Relaxed structures from a DFT study of Mo on Cu's site at the top of the slip by 1/6[11-2] on (111) in Cu (Fm-3m)

They can include metastable forms and reference structures, such as a clean host or a free molecule. Learned potentials proposed many of the starting structures, and made any amorphous part.

A guest at one site (Cu131Mo), relaxed in r2SCAN with the slip held:
132
Lattice="7.5852 -4.3793 0 0 8.7586 0 -0.5942 -0.343 22.775" pbc="T T T"
Cu 6.322 -3.647 0.992
Cu 2.528 -1.457 0.989
Cu 5.056 -1.459 0.992
Cu 1.264 0.73 0.994
Cu 3.793 0.728 0.992
Cu 6.32 0.731 0.992
Cu 0.002 2.918 0.989
Cu 2.527 2.92 0.992
Cu 5.054 2.918 0.987
Cu 1.264 5.108 0.992
Cu 3.793 5.107 0.992
Cu 0.002 7.298 0.992
Cu 6.326 -0.732 3.047
Cu 2.53 1.46 3.048
Cu 6.316 3.647 3.045
Cu 2.529 5.845 3.047
Cu 5.057 -2.919 3.057
Cu 1.263 -0.73 3.056
Cu 3.793 -0.731 3.055
Cu -0.001 1.459 3.056
Cu 5.056 1.459 3.054
Cu 3.792 3.649 3.054
Cu 1.263 3.651 3.055
Cu 0 5.839 3.057
Cu 3.793 -2.183 5.121
Cu 6.325 -2.19 5.122
Cu -0.01 -0.006 5.106
Cu 2.528 0 5.109
Cu 5.067 -0.006 5.106
Cu 1.264 2.19 5.109
Cu 3.792 2.189 5.111
Cu 6.316 2.186 5.117
Cu 0.005 4.376 5.121
Cu 2.528 4.391 5.106
Cu 5.052 4.377 5.117
Cu 1.266 6.573 5.122
Cu 6.309 -3.658 7.176
Cu 5.067 -1.461 7.185
Cu 2.529 -1.447 7.193
Cu 1.251 0.722 7.16
Cu 3.807 0.718 7.161
Cu 6.333 0.72 7.177
Cu 0.011 2.914 7.193
Cu 2.526 2.938 7.161
Cu 5.047 2.914 7.183
Cu 1.268 5.119 7.185
Cu 3.79 5.125 7.177
Cu -0.013 7.292 7.176
Cu 1.229 -0.764 9.248
Cu -0.047 1.447 9.248
Cu 5.108 1.452 9.241
Cu 3.811 3.697 9.241
Cu 5.053 -2.916 9.253
Cu 3.812 -0.753 9.277
Cu 6.326 -0.735 9.257
Mo 2.542 1.468 9.299
Cu 6.309 3.643 9.252
Cu 1.254 3.678 9.277
Cu 0.002 5.834 9.253
Cu 2.526 5.846 9.257
Cu 4.477 -1.824 11.396
Cu 6.999 -1.794 11.386
Cu 0.689 0.398 11.37
Cu 5.721 0.382 11.384
Cu 4.437 2.561 11.355
Cu 6.992 2.582 11.377
Cu 0.659 4.789 11.396
Cu 3.192 4.764 11.384
Cu 5.732 4.764 11.377
Cu 1.946 6.959 11.386
Cu 3.213 0.349 11.46
Cu 1.909 2.608 11.46
Cu 6.992 -3.262 13.449
Cu 6.986 1.124 13.449
Cu 5.726 3.306 13.432
Cu 4.466 5.488 13.449
Cu 0.671 7.686 13.449
Cu 3.204 -1.093 13.485
Cu 5.726 -1.07 13.452
Cu 1.931 1.115 13.473
Cu 4.467 1.121 13.468
Cu 0.656 3.321 13.485
Cu 3.204 3.308 13.468
Cu 1.937 5.494 13.452
Cu 5.725 -2.53 15.515
Cu 1.932 -0.345 15.522
Cu 4.462 -0.342 15.524
Cu 6.983 -0.336 15.529
Cu 0.667 1.846 15.522
Cu 3.198 1.846 15.527
Cu 5.73 1.853 15.514
Cu 1.935 4.036 15.524
Cu 4.47 4.036 15.514
Cu 6.992 4.037 15.513
Cu 0.672 6.223 15.515
Cu 3.201 6.215 15.529
Cu 4.462 -1.802 17.584
Cu 6.991 -1.803 17.58
Cu 0.668 0.386 17.582
Cu 3.198 0.386 17.585
Cu 5.725 0.392 17.585
Cu 1.933 2.576 17.585
Cu 4.464 2.577 17.579
Cu 6.993 2.576 17.577
Cu 0.671 4.765 17.584
Cu 3.202 4.761 17.585
Cu 5.727 4.768 17.577
Cu 1.934 6.956 17.58
Cu 6.99 -3.262 19.643
Cu 3.196 -1.073 19.647
Cu 5.728 -1.071 19.641
Cu 1.934 1.116 19.641
Cu 4.461 1.119 19.646
Cu 6.992 1.117 19.643
Cu 0.669 3.305 19.647
Cu 3.2 3.304 19.646
Cu 5.728 3.307 19.639
Cu 1.936 5.496 19.641
Cu 4.463 5.497 19.643
Cu 0.67 7.685 19.643
Cu 5.726 -2.531 21.704
Cu 1.933 -0.342 21.704
Cu 4.462 -0.343 21.703
Cu 6.99 -0.342 21.707
Cu 0.671 1.845 21.704
Cu 3.196 1.845 21.706
Cu 5.728 1.848 21.704
Cu 1.934 4.036 21.703
Cu 4.464 4.037 21.704
Cu 6.991 4.036 21.704
Cu 0.671 6.224 21.704
Cu 3.198 6.224 21.707

A guest at one site (Cu131Mo), relaxed in r2SCAN with the slip held:
132
Lattice="7.5852 -4.3793 0 0 8.7586 0 -0.5942 -0.343 22.775" pbc="T T T"
Cu 6.32 -3.651 0.99
Cu 2.529 -1.461 0.99
Cu 5.063 -1.463 0.981
Cu 1.266 0.731 0.983
Cu 3.793 0.73 0.99
Cu 6.321 0.73 0.991
Cu 0 2.921 0.99
Cu 2.528 2.92 0.99
Cu 5.051 2.916 0.981
Cu 1.264 5.116 0.981
Cu 3.792 5.109 0.991
Cu -0.001 7.299 0.99
Cu 1.264 -0.73 3.044
Cu 3.805 -0.737 3.039
Cu 0 1.46 3.044
Cu 2.529 1.46 3.045
Cu 6.308 3.642 3.041
Cu 1.264 3.664 3.039
Cu 5.061 -2.922 3.056
Cu 6.325 -0.732 3.056
Cu 5.053 1.457 3.055
Cu 3.788 3.647 3.055
Cu 0 5.844 3.056
Cu 2.529 5.844 3.056
Cu 3.803 -2.194 5.118
Cu 6.329 -2.194 5.125
Cu -0.02 -0.012 5.09
Cu 2.549 -0.012 5.09
Cu 5.067 -0.007 5.118
Cu 1.264 2.213 5.09
Cu 3.785 2.185 5.124
Cu 6.31 2.184 5.117
Cu 0.002 4.391 5.118
Cu 2.528 4.391 5.118
Cu 5.046 4.373 5.117
Cu 1.264 6.578 5.125
Cu 6.281 -3.648 7.193
Cu 2.549 -1.493 7.194
Cu 5.058 -1.46 7.192
Mo 1.262 0.729 7.201
Cu 3.831 0.729 7.191
Cu 6.322 0.728 7.19
Cu 5.057 2.92 7.19
Cu -0.018 2.954 7.194
Cu 2.547 2.953 7.191
Cu 1.265 5.11 7.192
Cu 3.791 5.111 7.19
Cu -0.019 7.264 7.193
Cu 5.044 -2.914 9.264
Cu 1.261 -0.753 9.304
Cu 3.784 -0.725 9.263
Cu 6.31 -0.729 9.27
Cu -0.022 1.468 9.304
Cu 2.56 1.478 9.298
Cu 5.072 1.465 9.262
Cu 1.264 3.639 9.263
Cu 3.805 3.66 9.262
Cu 6.326 3.652 9.258
Cu -0.001 5.825 9.264
Cu 2.523 5.829 9.27
Cu 4.464 -1.802 11.383
Cu 6.982 -1.79 11.412
Cu 0.671 0.387 11.4
Cu 3.2 0.381 11.403
Cu 5.724 0.39 11.386
Cu 1.929 2.581 11.403
Cu 4.461 2.576 11.378
Cu 6.995 2.577 11.386
Cu 0.672 4.767 11.383
Cu 3.2 4.762 11.386
Cu 5.729 4.769 11.386
Cu 1.941 6.942 11.412
Cu 5.726 3.306 13.449
Cu 6.991 -3.263 13.455
Cu 3.201 -1.075 13.457
Cu 5.72 -1.068 13.463
Cu 1.933 1.116 13.46
Cu 4.465 1.12 13.453
Cu 6.991 1.115 13.452
Cu 0.67 3.31 13.457
Cu 3.202 3.307 13.453
Cu 1.935 5.488 13.463
Cu 4.461 5.497 13.452
Cu 0.67 7.686 13.455
Cu 5.727 -2.534 15.513
Cu 1.934 -0.344 15.517
Cu 4.461 -0.339 15.52
Cu 6.991 -0.344 15.519
Cu 0.67 1.847 15.517
Cu 3.199 1.847 15.514
Cu 5.728 1.846 15.515
Cu 1.937 4.033 15.52
Cu 4.463 4.038 15.515
Cu 6.989 4.035 15.515
Cu 0.669 6.227 15.513
Cu 3.197 6.227 15.519
Cu 4.464 -1.802 17.575
Cu 6.99 -1.804 17.58
Cu 0.67 0.387 17.573
Cu 3.197 0.389 17.581
Cu 5.728 0.387 17.579
Cu 1.935 2.574 17.581
Cu 4.463 2.577 17.576
Cu 6.991 2.576 17.578
Cu 0.672 4.767 17.575
Cu 3.199 4.767 17.579
Cu 5.726 4.766 17.578
Cu 1.932 6.956 17.58
Cu 6.993 -3.264 19.638
Cu 3.198 -1.073 19.637
Cu 5.725 -1.073 19.641
Cu 1.931 1.115 19.64
Cu 4.464 1.118 19.64
Cu 6.992 1.115 19.639
Cu 0.67 3.306 19.637
Cu 3.2 3.307 19.64
Cu 5.727 3.307 19.638
Cu 1.934 5.495 19.641
Cu 4.462 5.498 19.639
Cu 0.67 7.688 19.638
Cu 5.729 -2.534 21.698
Cu 1.935 -0.344 21.702
Cu 4.461 -0.342 21.702
Cu 6.991 -0.344 21.702
Cu 0.669 1.848 21.702
Cu 3.196 1.845 21.697
Cu 5.729 1.847 21.701
Cu 1.934 4.035 21.702
Cu 4.463 4.038 21.701
Cu 6.99 4.036 21.703
Cu 0.67 6.229 21.698
Cu 3.197 6.226 21.702

A guest at one site (Cu131Mo), relaxed in r2SCAN with the slip held:
132
Lattice="7.5852 -4.3793 0 0 8.7586 0 -0.5942 -0.343 22.775" pbc="T T T"
Cu 6.321 -3.649 0.978
Cu 2.541 -1.467 0.973
Cu 5.061 -1.462 0.991
Cu 1.265 0.73 0.979
Cu 3.789 0.727 0.99
Cu 6.32 0.734 0.99
Cu 0 2.935 0.973
Cu 2.524 2.917 0.99
Cu 5.044 2.912 0.975
Cu 1.265 5.114 0.991
Cu 3.796 5.106 0.99
Cu 0 7.298 0.978
Cu 1.286 -0.743 3.022
Cu -0.001 1.485 3.022
Cu 6.3 3.637 3.023
Cu 5.064 -2.924 3.06
Cu 3.803 -0.737 3.053
Cu 6.322 -0.718 3.053
Cu 2.521 1.455 3.06
Cu 5.046 1.455 3.053
Cu 3.782 3.642 3.053
Cu 1.264 3.662 3.053
Cu -0.001 5.848 3.06
Cu 2.539 5.834 3.053
Cu 3.793 -2.19 5.127
Cu 6.301 -2.155 5.128
Mo 0.001 0 5.127
Cu 2.568 -0.001 5.127
Cu 5.057 0 5.127
Cu 1.283 2.224 5.127
Cu 3.792 2.189 5.127
Cu 6.301 2.155 5.128
Cu 0 4.38 5.127
Cu 2.528 4.379 5.127
Cu 5.017 4.379 5.128
Cu 1.284 6.535 5.128
Cu 6.3 -3.637 7.232
Cu 2.521 -1.455 7.195
Cu 5.046 -1.455 7.202
Cu 1.285 0.742 7.232
Cu 3.803 0.737 7.201
Cu 6.322 0.717 7.201
Cu 0.001 2.911 7.195
Cu 2.539 2.925 7.201
Cu 5.064 2.924 7.195
Cu 1.263 5.097 7.202
Cu 3.782 5.116 7.201
Cu 0 7.274 7.232
Cu 5.043 -2.914 9.283
Cu 1.265 -0.729 9.278
Cu 3.79 -0.728 9.266
Cu 6.32 -0.736 9.264
Cu 0.001 1.46 9.278
Cu 2.544 1.469 9.28
Cu 5.062 1.462 9.263
Cu 1.264 3.646 9.266
Cu 6.32 3.649 9.276
Cu 3.797 3.653 9.263
Cu -0.002 5.825 9.283
Cu 2.523 5.841 9.264
Cu 4.458 -1.798 11.397
Cu 6.989 -1.8 11.389
Cu 0.67 0.387 11.394
Cu 3.2 0.385 11.389
Cu 5.727 0.386 11.385
Cu 1.934 2.579 11.389
Cu 4.46 2.575 11.386
Cu 6.993 2.578 11.389
Cu 0.672 4.76 11.397
Cu 3.198 4.767 11.385
Cu 5.729 4.767 11.389
Cu 1.935 6.952 11.389
Cu 1.935 1.117 13.45
Cu 6.99 1.118 13.448
Cu 4.463 5.495 13.448
Cu 6.991 -3.261 13.452
Cu 3.196 -1.07 13.456
Cu 5.727 -1.074 13.454
Cu 4.464 1.116 13.451
Cu 0.671 3.303 13.456
Cu 3.198 3.308 13.451
Cu 5.725 3.306 13.45
Cu 1.933 5.496 13.454
Cu 0.671 7.685 13.452
Cu 5.726 -2.534 15.515
Cu 1.933 -0.341 15.516
Cu 4.463 -0.343 15.514
Cu 6.992 -0.342 15.51
Cu 0.671 1.845 15.516
Cu 3.199 1.847 15.511
Cu 5.727 1.846 15.513
Cu 1.934 4.037 15.514
Cu 4.462 4.037 15.513
Cu 6.991 4.036 15.508
Cu 0.668 6.226 15.515
Cu 3.2 6.226 15.51
Cu 4.461 -1.803 17.576
Cu 6.991 -1.803 17.571
Cu 0.667 0.385 17.575
Cu 3.199 0.388 17.575
Cu 5.728 0.386 17.574
Cu 1.936 2.577 17.575
Cu 4.463 2.577 17.573
Cu 6.991 2.579 17.573
Cu 0.67 4.765 17.576
Cu 3.198 4.768 17.574
Cu 5.729 4.765 17.573
Cu 1.934 6.956 17.571
Cu 6.99 -3.261 19.637
Cu 3.197 -1.072 19.636
Cu 5.727 -1.074 19.636
Cu 1.931 1.115 19.632
Cu 4.464 1.117 19.636
Cu 6.991 1.12 19.632
Cu 0.67 3.305 19.636
Cu 3.199 3.308 19.636
Cu 5.726 3.306 19.637
Cu 1.933 5.496 19.636
Cu 4.465 5.494 19.632
Cu 0.671 7.685 19.637
Cu 5.726 -2.531 21.699
Cu 1.935 -0.343 21.699
Cu 4.462 -0.343 21.7
Cu 6.991 -0.336 21.691
Cu 0.67 1.847 21.699
Cu 3.193 1.843 21.69
Cu 5.726 1.846 21.7
Cu 1.934 4.036 21.7
Cu 4.462 4.035 21.7
Cu 6.992 4.037 21.693
Cu 0.671 6.225 21.699
Cu 3.204 6.223 21.691

A guest at one site (Cu131Mo), relaxed in r2SCAN with the slip held:
132
Lattice="7.5852 -4.3793 0 0 8.7586 0 -0.5942 -0.343 22.775" pbc="T T T"
Cu 6.282 -3.649 0.998
Cu 2.548 -1.494 0.997
Cu 5.057 -1.46 0.997
Mo 1.265 0.73 0.997
Cu 3.832 0.729 0.996
Cu 6.321 0.73 0.997
Cu 5.057 2.92 0.997
Cu -0.02 2.954 0.997
Cu 2.548 2.954 0.996
Cu 1.264 5.109 0.997
Cu 3.793 5.109 0.997
Cu -0.019 7.265 0.998
Cu 5.046 -2.913 3.072
Cu 1.265 -0.755 3.102
Cu 3.785 -0.725 3.065
Cu 6.31 -0.725 3.072
Cu -0.021 1.473 3.102
Cu 2.549 1.472 3.101
Cu 5.067 1.467 3.072
Cu 1.265 3.641 3.065
Cu 3.804 3.655 3.072
Cu 6.328 3.654 3.065
Cu 0.001 5.827 3.072
Cu 2.527 5.827 3.072
Cu 3.788 -2.188 5.134
Cu -0.001 0 5.144
Cu 2.529 0 5.146
Cu 5.053 0.003 5.134
Cu 1.264 2.19 5.146
Cu 3.805 2.197 5.15
Cu 6.325 2.192 5.134
Cu 0 4.375 5.134
Cu 2.529 4.375 5.134
Cu 5.061 4.382 5.134
Cu 6.308 -2.182 5.151
Cu 1.264 6.554 5.151
Cu 6.32 -3.649 7.199
Cu 2.529 -1.461 7.199
Cu 5.051 -1.456 7.208
Cu 1.263 0.729 7.206
Cu 3.793 0.731 7.199
Cu 6.321 0.73 7.199
Cu -0.001 2.921 7.199
Cu 2.53 2.919 7.199
Cu 5.062 2.923 7.209
Cu 1.264 5.103 7.208
Cu 3.793 5.109 7.199
Cu 0 7.298 7.199
Cu 5.058 -2.921 9.263
Cu 1.265 -0.731 9.262
Cu 3.79 -0.728 9.267
Cu 6.322 -0.73 9.264
Cu -0.001 1.461 9.262
Cu 2.529 1.46 9.263
Cu 5.056 1.458 9.263
Cu 1.264 3.646 9.267
Cu 3.791 3.649 9.263
Cu 6.324 3.651 9.268
Cu 0 5.841 9.263
Cu 2.529 5.84 9.264
Cu 4.464 -1.802 11.379
Cu 6.99 -1.804 11.384
Cu 0.67 0.387 11.377
Cu 3.198 0.389 11.385
Cu 5.727 0.386 11.382
Cu 1.935 2.575 11.385
Cu 4.463 2.577 11.38
Cu 6.991 2.575 11.384
Cu 0.671 4.767 11.379
Cu 3.198 4.767 11.382
Cu 5.726 4.767 11.384
Cu 1.932 6.956 11.384
Cu 6.993 -3.264 13.444
Cu 3.198 -1.073 13.442
Cu 5.725 -1.073 13.446
Cu 1.931 1.115 13.445
Cu 4.464 1.118 13.445
Cu 6.992 1.115 13.444
Cu 0.67 3.306 13.442
Cu 3.2 3.307 13.445
Cu 5.727 3.307 13.444
Cu 1.934 5.494 13.446
Cu 4.462 5.498 13.444
Cu 0.67 7.688 13.444
Cu 5.729 -2.534 15.502
Cu 1.935 -0.344 15.506
Cu 4.461 -0.342 15.506
Cu 6.991 -0.344 15.506
Cu 0.669 1.848 15.506
Cu 3.196 1.845 15.501
Cu 5.729 1.847 15.506
Cu 1.934 4.035 15.506
Cu 4.463 4.038 15.506
Cu 6.991 4.036 15.507
Cu 0.67 6.229 15.502
Cu 3.197 6.226 15.506
Cu 4.468 -1.806 17.56
Cu 6.991 -1.802 17.569
Cu 0.671 0.388 17.562
Cu 3.199 0.387 17.569
Cu 5.726 0.387 17.569
Cu 1.934 2.577 17.569
Cu 4.457 2.573 17.559
Cu 6.99 2.576 17.569
Cu 0.67 4.773 17.56
Cu 3.198 4.766 17.569
Cu 5.726 4.765 17.569
Cu 1.935 6.955 17.569
Cu 6.991 -3.262 19.622
Cu 3.211 -1.08 19.618
Cu 5.731 -1.075 19.635
Cu 1.935 1.117 19.624
Cu 4.459 1.114 19.634
Cu 6.99 1.121 19.634
Cu 0.67 3.321 19.618
Cu 3.194 3.304 19.634
Cu 5.714 3.299 19.619
Cu 1.935 5.501 19.635
Cu 4.466 5.493 19.634
Cu 0.67 7.685 19.622
Cu 5.734 -2.538 21.704
Cu 1.956 -0.356 21.667
Cu 4.473 -0.35 21.697
Cu 6.992 -0.331 21.697
Cu 3.191 1.842 21.704
Cu 5.716 1.841 21.697
Cu 0.67 1.872 21.667
Cu 1.934 4.049 21.697
Cu 4.453 4.029 21.697
Cu 6.97 4.024 21.667
Cu 0.669 6.235 21.704
Cu 3.209 6.221 21.697

A guest at one site (Cu131Mo), relaxed in r2SCAN with the slip held:
132
Lattice="7.5852 -4.3793 0 0 8.7586 0 -0.5942 -0.343 22.775" pbc="T T T"
Cu 6.332 -3.644 1.006
Cu 2.529 -1.472 1.006
Cu 5.056 -1.472 1.007
Cu 1.272 0.734 0.999
Cu 3.793 0.705 1.036
Cu 6.314 0.735 1
Cu -0.011 2.926 1.006
Cu 2.507 2.932 1.036
Cu 5.078 2.932 1.036
Cu 1.253 5.114 1.007
Cu 3.793 5.1 1
Cu 0.01 7.306 1.006
Cu 5.057 -2.924 3.069
Cu 1.269 -0.728 3.069
Cu 3.793 -0.745 3.085
Cu 6.317 -0.728 3.069
Cu 0.004 1.463 3.069
Cu 2.528 1.459 3.079
Cu 5.057 1.459 3.081
Cu 3.792 3.65 3.081
Cu 1.251 3.657 3.085
Cu 6.334 3.657 3.085
Cu -0.004 5.842 3.069
Cu 2.528 5.834 3.069
Cu 3.793 -2.196 5.143
Cu 6.321 -2.189 5.134
Cu 0.005 0.003 5.144
Cu 2.528 -0.001 5.134
Cu 5.057 -0.001 5.135
Cu 1.264 2.19 5.134
Cu 3.791 2.189 5.141
Cu 6.322 2.191 5.134
Cu -0.006 4.382 5.143
Cu 2.527 4.38 5.135
Cu 5.058 4.379 5.134
Cu 1.265 6.569 5.134
Cu 6.319 -3.649 7.197
Cu 2.528 -1.458 7.197
Cu 5.057 -1.459 7.197
Cu 1.267 0.731 7.202
Cu 3.793 0.729 7.197
Cu 6.319 0.732 7.2
Cu 0.002 2.918 7.197
Cu 2.527 2.92 7.197
Cu 5.057 2.92 7.196
Cu 1.265 5.109 7.197
Cu 3.793 5.106 7.2
Cu -0.001 7.297 7.197
Cu 5.056 -2.919 9.261
Cu 1.263 -0.731 9.26
Cu 3.793 -0.73 9.263
Cu 6.323 -0.73 9.258
Cu -0.001 1.459 9.26
Cu 2.531 1.461 9.26
Cu 5.055 1.461 9.261
Cu 1.264 3.65 9.263
Cu 3.793 3.648 9.261
Cu 6.32 3.649 9.261
Cu 0 5.838 9.261
Cu 2.529 5.841 9.258
Cu 4.462 -1.805 11.38
Cu 6.991 -1.802 11.378
Cu 0.671 0.387 11.377
Cu 3.198 0.389 11.378
Cu 5.727 0.387 11.375
Cu 1.936 2.576 11.378
Cu 4.46 2.575 11.378
Cu 6.992 2.577 11.378
Cu 0.668 4.766 11.38
Cu 3.198 4.766 11.375
Cu 5.728 4.767 11.378
Cu 1.935 6.955 11.378
Cu 6.992 -3.261 13.441
Cu 3.198 -1.07 13.438
Cu 5.726 -1.072 13.441
Cu 1.934 1.116 13.442
Cu 4.463 1.116 13.441
Cu 6.989 1.118 13.441
Cu 0.672 3.305 13.438
Cu 3.198 3.308 13.441
Cu 5.724 3.305 13.437
Cu 1.934 5.495 13.441
Cu 4.463 5.494 13.441
Cu 0.672 7.685 13.441
Cu 5.726 -2.533 15.504
Cu 1.933 -0.343 15.504
Cu 4.464 -0.344 15.504
Cu 6.997 -0.346 15.495
Cu 0.669 1.846 15.504
Cu 3.2 1.847 15.497
Cu 5.727 1.846 15.504
Cu 1.934 4.038 15.504
Cu 4.463 4.037 15.504
Cu 6.986 4.033 15.494
Cu 0.67 6.226 15.504
Cu 3.198 6.232 15.495
Cu 4.463 -1.798 17.569
Cu 6.995 -1.805 17.569
Cu 0.657 0.38 17.554
Cu 3.199 0.386 17.557
Cu 5.74 0.379 17.553
Cu 1.934 2.577 17.557
Cu 4.463 2.577 17.559
Cu 6.987 2.574 17.569
Cu 0.674 4.764 17.569
Cu 3.198 4.781 17.553
Cu 5.722 4.764 17.569
Cu 1.934 6.96 17.569
Cu 6.981 -3.27 19.632
Cu 3.198 -1.064 19.638
Cu 5.738 -1.078 19.631
Cu 1.913 1.105 19.602
Cu 4.484 1.104 19.602
Cu 7.002 1.11 19.632
Cu 0.677 3.301 19.638
Cu 3.198 3.331 19.602
Cu 5.719 3.302 19.639
Cu 1.935 5.508 19.631
Cu 4.462 5.509 19.632
Cu 0.659 7.68 19.632
Cu 5.727 -2.533 21.707
Cu 1.915 -0.377 21.707
Cu 4.483 -0.378 21.707
Cu 6.991 -0.343 21.707
Cu 0.631 1.847 21.707
Mo 3.198 1.847 21.707
Cu 5.766 1.846 21.706
Cu 6.991 4.036 21.707
Cu 1.914 4.071 21.707
Cu 4.482 4.071 21.706
Cu 0.67 6.226 21.707
Cu 3.198 6.226 21.707
